Relaxed surfaces of Hf5Sn3 (P63/mcm)

Miller indices refer to the conventional cell with roughly a = 8.4 Å, c = 5.7 Å. A slab's termination, or an adsorbate's site, needn't be the most stable one. Unless it was free, the lattice is the bulk crystal's, which may come from another functional.

A (11-22) slab (50 Hf and 30 Sn atoms), relaxed in r2SCAN:
80
Lattice="10.16 0 0 0 14.5611 0 0 0 25.7874" pbc="T T F"
Sn 6.572 0 7.388
Sn 6.018 4.474 7.703
Sn 6.018 10.087 7.703
Hf 1.756 1.817 7.942
Hf 1.756 12.744 7.942
Hf 8.033 2.434 8.091
Sn 0.192 4.425 8.127
Sn 0.192 10.136 8.127
Hf 8.033 12.127 8.091
Hf 3.121 4.636 8.158
Hf 3.121 9.925 8.158
Hf 5.84 7.281 8.454
Sn 9.722 0 8.573
Hf 4.8 1.829 8.807
Hf 4.8 12.732 8.807
Hf 0.282 7.281 8.886
Sn 3.146 7.281 9.586
Hf 8.174 5.442 9.901
Hf 8.174 9.119 9.901
Hf 2.35 0 10.444
Hf 9.9 2.413 10.396
Sn 2.688 2.895 10.445
Sn 2.688 11.666 10.445
Hf 9.9 12.148 10.396
Hf 7.22 0 10.484
Hf 4.801 4.93 10.506
Hf 4.801 9.631 10.506
Sn 6.944 2.848 10.763
Sn 6.944 11.713 10.763
Hf 1.365 5.489 11.165
Hf 1.365 9.072 11.165
Sn 6.391 7.281 11.318
Sn 9.923 0 12.12
Hf 4.799 1.743 12.359
Hf 4.799 12.818 12.359
Sn 9.296 4.377 12.6
Sn 9.296 10.184 12.6
Hf 9.093 7.281 12.791
Hf 1.328 2.387 12.894
Hf 6.408 4.817 12.894
Hf 6.408 9.744 12.894
Hf 1.328 12.175 12.894
Hf 3.722 7.281 12.996
Sn 3.519 4.377 13.188
Sn 3.519 10.184 13.188
Hf 8.016 1.743 13.429
Hf 8.016 12.818 13.429
Sn 2.892 0 13.667
Sn 6.425 7.281 14.469
Hf 1.29 5.489 14.622
Hf 1.29 9.072 14.622
Sn 5.871 2.848 15.025
Sn 5.871 11.713 15.025
Hf 0.306 0 15.344
Hf 5.595 0 15.303
Sn 10.127 2.895 15.343
Hf 8.014 4.93 15.281
Hf 8.014 9.631 15.281
Sn 10.127 11.666 15.343
Hf 2.915 2.413 15.391
Hf 2.915 12.148 15.391
Hf 4.641 5.442 15.886
Hf 4.641 9.119 15.886
Sn 9.669 7.281 16.202
Hf 2.373 7.281 16.902
Hf 8.015 1.829 16.98
Hf 8.015 12.732 16.98
Sn 3.093 0 17.214
Hf 6.975 7.281 17.333
Hf 9.695 4.636 17.629
Hf 9.695 9.925 17.629
Hf 4.782 2.434 17.696
Sn 2.463 4.425 17.66
Sn 2.463 10.136 17.66
Hf 4.782 12.127 17.696
Hf 0.899 1.817 17.846
Hf 0.899 12.744 17.846
Sn 6.797 4.474 18.085
Sn 6.797 10.087 18.085
Sn 6.243 0 18.399

A (10-10) slab (20 Hf and 12 Sn atoms), relaxed in r2SCAN:
32
Lattice="5.7053 0 0 0 8.4068 0 0 0 27.9963" pbc="T T F"
Sn 1.426 2.546 7.395
Sn 4.279 5.861 7.395
Hf 0 0 7.942
Hf 2.853 0 7.942
Hf 4.279 3.247 8.662
Hf 1.426 5.159 8.662
Sn 4.279 0.917 10.354
Hf 1.426 2.166 10.355
Hf 4.279 6.241 10.355
Sn 1.426 7.49 10.354
Hf 4.279 3.183 12.144
Hf 1.426 5.224 12.144
Hf 0 0 12.779
Hf 2.853 0 12.779
Sn 1.426 2.553 13.212
Sn 4.279 5.854 13.212
Sn 4.279 1.65 14.784
Sn 1.426 6.757 14.784
Hf 0 4.203 15.217
Hf 2.853 4.203 15.217
Hf 1.426 1.021 15.852
Hf 4.279 7.386 15.852
Hf 4.279 2.037 17.641
Sn 1.426 3.286 17.642
Sn 4.279 5.121 17.642
Hf 1.426 6.37 17.641
Hf 1.426 0.956 19.334
Hf 4.279 7.451 19.334
Hf 0 4.203 20.054
Hf 2.853 4.203 20.054
Sn 4.279 1.658 20.601
Sn 1.426 6.749 20.601

A (21-31) slab (50 Hf and 30 Sn atoms), relaxed in r2SCAN:
80
Lattice="10.16 0 0 2.9295 13.867 0 0 0 26.6862" pbc="T T F"
Sn 8.028 12.582 7.432
Hf 6.945 2.837 7.526
Sn 7.785 8.239 8
Hf 10.133 2.271 8.072
Sn 11.008 5.128 8.133
Hf 4.876 8.089 8.092
Sn 5.079 5.21 8.233
Sn 1.994 8.672 8.308
Hf 2.42 0.012 8.529
Hf 7.758 0.016 8.467
Hf 9.881 10.532 8.567
Hf 8.05 5.274 8.692
Hf 2.814 3.159 8.988
Hf 6.301 10.644 8.969
Hf 3.02 11.508 9.042
Sn 5.089 1.303 9.164
Hf 9.904 7.28 9.823
Sn 8.205 2.608 10.091
Hf 3.07 6.417 10.111
Hf 8.029 12.487 10.462
Hf 6.292 7.332 10.74
Sn 4.208 9.306 10.713
Hf 10.219 0.599 10.792
Sn 10.957 12.197 10.782
Hf 5.625 3.974 10.854
Hf 10.784 4.033 10.923
Sn 8.451 9.624 10.991
Sn 5.134 12.491 10.997
Hf 11.437 9.334 11.249
Hf 3.319 1.513 11.537
Hf 6.63 0.742 11.717
Sn 8.294 5.484 11.666
Sn 11.416 6.647 12.395
Hf 2.944 11.268 12.563
Hf 6.363 10.366 12.816
Hf 8.28 2.754 12.955
Sn 1.048 2.305 13.187
Hf 3.161 4.64 13.21
Hf 3.938 8 13.288
Sn 7.452 13.255 13.252
Sn 5.364 2.816 13.435
Hf 8.877 8.071 13.398
Hf 9.654 11.431 13.477
Sn 11.767 13.766 13.499
Hf 4.535 13.317 13.731
Hf 6.452 5.706 13.87
Hf 9.871 4.804 14.123
Sn 11.559 9.424 14.291
Hf 3.255 1.463 14.969
Sn 4.521 10.587 15.021
Hf 6.567 0.692 15.149
Hf 11.538 6.738 15.437
Sn 7.682 3.58 15.689
Sn 4.364 6.447 15.696
Hf 12.191 12.038 15.763
Hf 7.191 12.098 15.832
Hf 9.827 1.606 15.895
Sn 1.858 3.874 15.904
Hf 6.523 8.74 15.946
Sn 8.608 6.765 15.974
Hf 4.786 3.585 16.224
Hf 9.745 9.654 16.575
Sn 4.61 13.464 16.596
Hf 2.912 8.792 16.863
Sn 4.796 0.901 17.522
Hf 9.795 4.564 17.644
Hf 6.515 5.428 17.717
Hf 10.001 12.912 17.698
Hf 4.766 10.798 17.994
Hf 2.934 5.539 18.119
Hf 2.127 2.188 18.219
Hf 7.466 2.192 18.157
Sn 10.822 7.399 18.379
Sn 7.736 10.861 18.453
Hf 7.939 7.983 18.594
Sn 11.967 10.944 18.553
Hf 12.843 13.8 18.614
Sn 5.031 7.832 18.686
Hf 5.871 13.234 19.16
Sn 4.788 3.489 19.254

A (11-20) slab (30 Hf and 18 Sn atoms), relaxed in r2SCAN:
48
Lattice="5.7053 0 0 0 14.5611 0 0 0 27.5358" pbc="T T F"
Sn 4.279 2.778 7.82
Sn 4.279 11.784 7.82
Hf 4.279 0 8.389
Hf 1.426 1.578 8.668
Sn 4.279 7.281 8.67
Hf 1.426 12.983 8.668
Hf 2.896 4.77 9.503
Hf 5.662 4.77 9.503
Hf 2.896 9.791 9.503
Hf 5.662 9.791 9.503
Sn 1.426 7.281 10.266
Hf 4.279 1.884 10.747
Hf 4.279 12.677 10.747
Sn 1.426 2.899 11.235
Sn 1.426 11.662 11.235
Hf 1.426 0 11.544
Hf 4.279 7.281 11.786
Sn 4.279 4.489 12.15
Sn 4.279 10.072 12.15
Hf 1.426 5.594 12.701
Hf 1.426 8.967 12.701
Sn 4.279 0 12.911
Hf 0 2.433 13.768
Hf 2.853 2.433 13.768
Hf 0 12.128 13.768
Hf 2.853 12.128 13.768
Sn 1.426 0 14.625
Hf 4.279 5.594 14.835
Hf 4.279 8.967 14.835
Sn 1.426 4.489 15.385
Sn 1.426 10.072 15.385
Hf 1.426 7.281 15.75
Hf 4.279 0 15.992
Sn 4.279 2.899 16.301
Sn 4.279 11.662 16.301
Hf 1.426 1.884 16.789
Hf 1.426 12.677 16.789
Sn 4.279 7.281 17.269
Hf 0.043 4.77 18.033
Hf 2.81 4.77 18.033
Hf 0.043 9.791 18.033
Hf 2.81 9.791 18.033
Hf 4.279 1.578 18.867
Sn 1.426 7.281 18.866
Hf 4.279 12.983 18.867
Hf 1.426 0 19.147
Sn 1.426 2.778 19.716
Sn 1.426 11.784 19.716

A (10-12) slab (40 Hf and 24 Sn atoms), relaxed in r2SCAN with the first 28 atoms held:
64
Lattice="8.4068 0 0 0 15.6389 0 0 0 25.0533" pbc="T T F"
Hf 1.032 5.307 10.546
Hf 3.171 13.127 10.546
Hf 4.203 0.862 10.756
Hf 0 8.682 10.756
Sn 3.3 3.642 11.199
Hf 6.342 3.642 11.199
Sn 0.903 11.462 11.199
Hf 6.268 11.462 11.199
Hf 4.203 6.422 11.641
Hf 0 14.242 11.641
Hf 1.032 1.978 11.851
Hf 3.171 9.797 11.851
Sn 6.757 0.982 12.241
Sn 5.853 8.801 12.241
Sn 1.65 7.344 12.812
Sn 2.553 15.163 12.812
Hf 7.375 6.348 13.202
Hf 5.236 14.167 13.202
Hf 4.203 1.903 13.412
Hf 0 9.723 13.412
Hf 2.064 4.683 13.855
Sn 5.107 4.683 13.855
Hf 2.139 12.503 13.855
Sn 7.503 12.503 13.855
Hf 4.203 7.463 14.297
Hf 0 15.282 14.297
Hf 7.375 3.018 14.507
Hf 5.236 10.838 14.507
Sn 1.571 5.12 7.34
Sn 2.632 12.94 7.34
Hf 0.054 7.483 8.124
Hf 4.15 15.303 8.124
Sn 5.069 2.475 8.188
Sn 7.541 10.295 8.188
Hf 7.605 3.932 8.445
Hf 5.005 11.751 8.445
Hf 2.006 2.673 8.759
Hf 2.197 10.492 8.759
Hf 4.148 5.212 8.871
Hf 0.055 13.032 8.871
Hf 7.35 1.019 9.388
Sn 2.608 7.704 9.432
Hf 5.26 8.838 9.388
Sn 1.595 15.523 9.432
Sn 6.696 6.29 10.032
Sn 5.915 14.109 10.032
Sn 1.711 2.036 15.022
Sn 2.492 9.855 15.022
Sn 5.799 0.622 15.621
Sn 6.812 8.441 15.621
Hf 1.056 7.307 15.665
Hf 3.147 15.126 15.665
Hf 4.259 3.113 16.182
Hf 8.351 10.933 16.182
Hf 6.4 5.653 16.294
Hf 6.21 13.472 16.294
Hf 0.802 4.394 16.608
Hf 3.401 12.213 16.608
Hf 8.353 0.842 16.929
Sn 3.338 5.85 16.865
Hf 4.257 8.662 16.929
Sn 0.866 13.67 16.865
Sn 6.836 3.205 17.713
Sn 5.774 11.025 17.713

A (10-11) slab (30 Hf and 18 Sn atoms), relaxed in r2SCAN:
48
Lattice="8.4068 0 0 4.2034 9.2497 0 0 0 28.4323" pbc="T T F"
Sn 1.692 2.118 8.107
Hf 9.223 7.385 8.154
Sn 3.462 6.073 8.302
Hf 4.511 8.829 8.263
Sn 5.942 0.8 8.906
Hf 4.229 3.202 8.918
Hf 6.497 6.403 8.921
Hf 9.557 4.781 9.696
Hf 3.197 0.019 9.833
Sn 6.819 3.916 10.284
Hf 8.393 1.454 10.43
Hf 10.522 7.831 10.847
Sn 5.103 7.971 10.985
Hf 4.255 5.134 11.137
Sn 2.595 2.664 11.327
Hf 5.281 1.818 11.908
Hf 7.455 6.604 11.967
Sn 10.11 5.607 12.602
Hf 8.428 3.192 12.692
Sn 7.523 0.408 13.081
Hf 2.199 0.473 13.163
Sn 5.878 4.427 13.514
Hf 4.197 6.854 13.506
Hf 9.4 8.292 14.142
Hf 3.211 3.573 14.291
Hf 8.413 5.011 14.926
Sn 6.732 7.438 14.919
Hf 6.208 2.142 15.269
Sn 9.291 2.207 15.352
Hf 4.183 8.673 15.74
Sn 10.907 6.258 15.83
Hf 3.126 0.797 16.524
Hf 5.155 5.261 16.466
Sn 10.015 9.201 17.106
Hf 8.356 6.73 17.295
Sn 7.507 3.893 17.447
Hf 2.088 4.033 17.585
Hf 8.421 1.161 18.003
Sn 5.792 7.949 18.149
Hf 5.21 2.596 18.599
Hf 11.46 7.084 18.737
Sn 2.464 1.815 19.526
Hf 6.113 5.461 19.511
Hf 8.381 8.663 19.514
Sn 9.148 5.792 20.131
Hf 8.1 3.036 20.17
Sn 6.715 0.497 20.325
Hf 3.387 4.479 20.279

A (21-30) slab (40 Hf and 24 Sn atoms), relaxed in r2SCAN:
64
Lattice="5.7053 0 0 0 22.2424 0 0 0 27.576" pbc="T T F"
Sn 4.279 18.564 7.522
Sn 4.279 13.014 8.376
Hf 4.279 15.878 8.494
Hf 1.426 17.441 8.552
Hf 2.877 20.786 8.927
Hf 5.681 20.786 8.927
Hf 1.426 14.324 8.974
Sn 1.426 1.086 9.166
Sn 4.279 8.573 10.011
Sn 4.279 4.057 10.295
Hf 2.895 11.238 10.309
Hf 5.663 11.238 10.309
Hf 4.279 1.235 10.467
Hf 4.279 18.117 10.535
Sn 1.426 19.157 10.886
Hf 1.426 3.181 11.131
Hf 4.279 14.344 11.104
Hf 2.872 6.316 11.441
Hf 5.686 6.316 11.441
Sn 1.426 8.904 11.546
Hf 1.426 16.313 11.571
Sn 4.279 20.893 11.553
Sn 1.426 13.392 11.692
Hf 1.426 22.114 11.92
Sn 4.279 11.94 12.858
Sn 4.279 16.559 12.947
Hf 4.279 9.089 13.068
Hf 4.279 3.346 13.256
Sn 1.426 4.757 13.524
Hf 2.854 19.109 13.453
Hf 5.704 19.109 13.453
Hf 1.426 10.997 13.571
Hf 4.279 0.124 14.005
Sn 4.279 6.364 14.052
Hf 0.001 14.254 14.123
Hf 2.851 14.254 14.123
Hf 1.426 7.775 14.32
Hf 1.426 2.033 14.508
Sn 1.426 16.805 14.629
Sn 1.426 21.423 14.718
Hf 4.279 11.25 15.656
Sn 4.279 19.972 15.884
Sn 4.279 2.217 16.03
Sn 1.426 12.47 16.023
Hf 4.279 17.051 16.005
Hf 0.019 4.805 16.135
Hf 2.833 4.805 16.135
Hf 4.279 7.94 16.445
Hf 1.426 19.02 16.472
Sn 4.279 14.206 16.691
Hf 1.426 15.247 17.041
Hf 1.426 9.887 17.109
Sn 1.426 7.064 17.281
Hf 0.043 22.126 17.267
Hf 2.81 22.126 17.267
Sn 1.426 2.548 17.565
Sn 4.279 10.035 18.41
Hf 0.024 12.578 18.649
Hf 2.828 12.578 18.649
Hf 4.279 19.04 18.602
Hf 4.279 15.923 19.024
Hf 1.426 17.485 19.082
Sn 1.426 20.35 19.2
Sn 1.426 14.8 20.054

A (31-40) slab (60 Hf and 36 Sn atoms), relaxed in r2SCAN:
96
Lattice="5.7053 0 0 0 30.3113 0 0 0 29.852" pbc="T T F"
Sn 4.279 27.008 7.455
Hf 1.426 25.916 8.519
Hf 4.279 24.379 8.643
Hf 2.869 29.399 8.608
Hf 5.689 29.399 8.608
Sn 1.426 1.664 8.671
Sn 4.279 21.501 8.802
Hf 1.426 22.878 9.281
Sn 4.279 4.768 9.508
Hf 4.279 1.93 10.029
Hf 4.279 26.786 10.463
Hf 1.426 3.852 10.586
Hf 2.857 7.041 10.72
Hf 5.701 7.041 10.72
Sn 1.426 27.855 10.658
Sn 1.426 9.616 10.777
Sn 4.279 17.235 10.897
Hf 2.897 19.918 10.912
Hf 5.661 19.918 10.912
Sn 4.279 29.654 11.19
Hf 1.426 0.529 11.437
Hf 4.279 23.055 11.384
Sn 4.279 12.721 11.619
Hf 1.426 25.098 11.652
Hf 4.279 9.921 12.128
Sn 1.426 22.197 12.084
Sn 1.426 17.726 12.394
Hf 4.279 4.37 12.478
Hf 1.426 11.886 12.541
Hf 2.873 15.111 12.519
Hf 5.685 15.111 12.519
Sn 1.426 5.608 12.856
Sn 4.279 25.425 12.989
Hf 2.858 28.004 13.23
Hf 5.7 28.004 13.23
Sn 4.279 7.34 13.308
Sn 4.279 20.85 13.387
Hf 4.279 0.999 13.492
Hf 1.426 8.629 13.607
Hf 1.426 2.922 13.923
Hf 4.279 18.034 13.897
Hf 1.426 20.019 14.242
Sn 1.426 0.063 14.275
Hf 2.86 23.268 14.427
Hf 5.698 23.268 14.427
Hf 4.279 12.319 14.622
Sn 1.426 13.742 14.735
Sn 1.426 25.835 14.674
Sn 4.279 15.404 15.117
Sn 4.279 3.31 15.178
Hf 1.426 16.827 15.23
Hf 0.008 5.877 15.425
Hf 2.845 5.877 15.425
Hf 4.279 9.126 15.61
Sn 4.279 29.083 15.577
Hf 4.279 26.223 15.929
Hf 1.426 11.111 15.955
Hf 4.279 20.517 16.245
Hf 1.426 28.146 16.36
Sn 1.426 8.296 16.465
Sn 1.426 21.805 16.545
Hf 0.005 1.141 16.622
Hf 2.848 1.141 16.622
Sn 1.426 3.72 16.863
Sn 4.279 23.538 16.996
Hf 0.021 14.035 17.333
Hf 2.832 14.035 17.333
Hf 4.279 17.26 17.311
Hf 1.426 24.775 17.374
Sn 4.279 11.419 17.458
Hf 1.426 19.224 17.724
Sn 4.279 6.948 17.768
Hf 4.279 4.048 18.2
Sn 1.426 16.424 18.233
Hf 4.279 28.617 18.415
Hf 1.426 6.091 18.468
Sn 1.426 29.803 18.662
Hf 0.044 9.227 18.94
Hf 2.809 9.227 18.94
Sn 1.426 11.911 18.956
Sn 4.279 19.529 19.075
Hf 0.004 22.104 19.132
Hf 2.848 22.104 19.132
Sn 4.279 1.291 19.194
Hf 4.279 25.294 19.266
Hf 1.426 2.359 19.389
Hf 1.426 27.216 19.823
Sn 1.426 24.378 20.344
Hf 4.279 6.267 20.571
Sn 1.426 7.644 21.05
Hf 1.426 4.767 21.209
Sn 4.279 27.482 21.181
Hf 0.017 30.057 21.244
Hf 2.836 30.057 21.244
Hf 4.279 3.229 21.333
Sn 1.426 2.138 22.397
